Relaxed crystal structures

ZnTe (P6422), relaxed in r2SCAN:
{"group": "P6_422", "cell": {"a": 4.298, "c": 9.718}, "sites": [["Zn", "3c", 0.5, 0, 0], ["Te", "3d", 0.5, 0, 0.5]]}

Rb2ZnSiTe4 (I-42m), relaxed in r2SCAN:
{"group": "I-42m", "cell": {"a": 8.849, "c": 7.018}, "sites": [["Rb", "4c", 0, 0.5, 0], ["Zn", "2a", 0, 0, 0], ["Si", "2b", 0, 0, 0.5], ["Te", "8i", 0.1556, 0.1556, 0.2668]]}

Cs2ZnSiTe4 (C2), relaxed in r2SCAN:
{"group": "C2", "cell": {"a": 8.154, "b": 13.305, "c": 6.669, "beta": 114.44}, "sites": [["Cs", "2a", 0, 0.36, 0], ["Cs", "2b", 0, 0.6286, 0.5], ["Zn", "2a", 0, -0.0071, 0], ["Si", "2b", 0, -0.0016, 0.5], ["Te", "4c", 0.1845, 0.1048, 0.8306], ["Te", "4c", 0.1831, 0.8865, 0.3649]]}

K2ZnSiTe4 (C2), relaxed in r2SCAN:
{"group": "C2", "cell": {"a": 8.971, "b": 11.249, "c": 6.78, "beta": 122.27}, "sites": [["K", "2a", 0, 0.355, 0], ["K", "2b", 0, 0.5958, 0.5], ["Zn", "2a", 0, -0.0209, 0], ["Si", "2b", 0, -0.0144, 0.5], ["Te", "4c", 0.1884, 0.1045, 0.871], ["Te", "4c", 0.1836, 0.8581, 0.4011]]}

Rb2ZnSiTe4 (C2), relaxed in r2SCAN:
{"group": "C2", "cell": {"a": 8.329, "b": 12.46, "c": 6.647, "beta": 117}, "sites": [["Rb", "2a", 0, 0.358, 0], ["Rb", "2b", 0, 0.6195, 0.5], ["Zn", "2a", 0, -0.0125, 0], ["Si", "2b", 0, -0.0046, 0.5], ["Te", "4c", 0.1892, 0.1061, 0.8465], ["Te", "4c", 0.1877, 0.8769, 0.381]]}

K2ZnGeTe4 (C2), relaxed in r2SCAN:
{"group": "C2", "cell": {"a": 9.228, "b": 10.887, "c": 6.899, "beta": 123.23}, "sites": [["K", "2a", 0, 0.355, 0], ["K", "2b", 0, 0.5812, 0.5], ["Zn", "2a", 0, -0.0282, 0], ["Ge", "2b", 0, -0.0221, 0.5], ["Te", "4c", 0.1893, 0.1024, 0.8834], ["Te", "4c", 0.1831, 0.8444, 0.3973]]}

Rb2ZnGeTe4 (C2), relaxed in r2SCAN:
{"group": "C2", "cell": {"a": 8.564, "b": 12.174, "c": 6.775, "beta": 118.46}, "sites": [["Rb", "2a", 0, 0.355, 0], ["Rb", "2b", 0, 0.6101, 0.5], ["Zn", "2a", 0, -0.0177, 0], ["Ge", "2b", 0, -0.0099, 0.5], ["Te", "4c", 0.1912, 0.1041, 0.8614], ["Te", "4c", 0.1869, 0.8666, 0.3792]]}

Na2ZnSiSe4 (C2), relaxed in r2SCAN:
{"group": "C2", "cell": {"a": 8.727, "b": 9.009, "c": 6.263, "beta": 127.15}, "sites": [["Na", "2a", 0, 0.35, 0], ["Na", "2b", 0, 0.5521, 0.5], ["Zn", "2a", 0, -0.0493, 0], ["Si", "2b", 0, -0.0345, 0.5], ["Se", "4c", 0.1895, 0.0949, 0.8954], ["Se", "4c", 0.1876, 0.8231, 0.4381]]}

K2ZnSiTe4 (I-4), relaxed in r2SCAN:
{"group": "I-4", "cell": {"a": 7.888, "c": 9.091}, "sites": [["K", "2b", 0, 0, 0.5], ["K", "2d", 0, 0.5, 0.75], ["Zn", "2a", 0, 0, 0], ["Si", "2c", 0, 0.5, 0.25], ["Te", "8g", 0.1548, 0.269, 0.1115]]}

K2ZnSiTe4 (C222), relaxed in r2SCAN:
{"group": "C222", "cell": {"a": 5.948, "b": 14.728, "c": 5.924}, "sites": [["K", "4k", 0.25, 0.25, 0.7493], ["Zn", "2a", 0, 0, 0], ["Si", "2c", 0.5, 0, 0.5], ["Te", "8l", 0.2622, 0.1057, 0.2626]]}
